Relaxed structures: R3m ZrCl2(0001) on Fd-3m C(111)

4 cells of ZrCl2(0001) on 7 of C(111), with [2-1-10] along [2-31]; the film is strained by −1.8% and −1.8% in the plane and +1.2% along its normal. The learned potential PET-MAD placed the film on the substrate, for up to three pairs of terminations. DFT then relaxed up to 6 Å on each side of the interface, with the rest of the substrate held and the rest of the film rigid, and the same atoms of each slab alone.

The strained slab of R3m ZrCl2(0001) alone (32 Cl and 16 Zr atoms), relaxed in r2SCAN+rVV10:
48
Lattice="-1.2582 6.5379 0 -5.0329 -4.3586 0 0 0 38.4" pbc="T T F"
Cl -4.064 -2.189 7.694
Cl -1.548 -0.01 7.694
Cl -4.694 1.08 7.694
Cl -2.176 3.26 7.694
Zr -4.693 -4.005 9.436
Zr -2.176 -1.825 9.437
Zr -5.322 -0.736 9.437
Zr -2.806 1.443 9.436
Cl -4.064 -2.19 11.178
Cl -1.548 -0.01 11.178
Cl -4.694 1.079 11.178
Cl -2.177 3.258 11.178
Cl -3.433 -0.379 14.182
Cl -0.917 1.801 14.182
Cl -4.063 2.89 14.182
Cl -1.546 5.069 14.182
Zr -4.062 -2.195 15.921
Zr -1.545 -0.016 15.921
Zr -4.691 1.074 15.921
Zr -2.175 3.253 15.921
Cl -3.432 -0.379 17.658
Cl -0.916 1.801 17.658
Cl -4.061 2.89 17.658
Cl -1.545 5.07 17.658
Cl -4.692 -4.011 20.735
Cl -2.175 -1.832 20.735
Cl -5.321 -0.742 20.735
Cl -2.804 1.437 20.735
Zr -3.433 -0.379 22.474
Zr -0.916 1.8 22.474
Zr -4.062 2.89 22.474
Zr -1.546 5.069 22.474
Cl -4.691 -4.011 24.211
Cl -2.174 -1.831 24.211
Cl -5.32 -0.742 24.211
Cl -2.803 1.438 24.211
Cl -4.059 -2.193 27.228
Cl -1.542 -0.014 27.228
Cl -4.688 1.076 27.228
Cl -2.172 3.255 27.228
Zr -4.688 -4.01 28.966
Zr -2.172 -1.831 28.966
Zr -5.317 -0.741 28.966
Zr -2.801 1.438 28.966
Cl -4.057 -2.193 30.706
Cl -1.541 -0.014 30.706
Cl -4.686 1.075 30.706
Cl -2.17 3.255 30.706
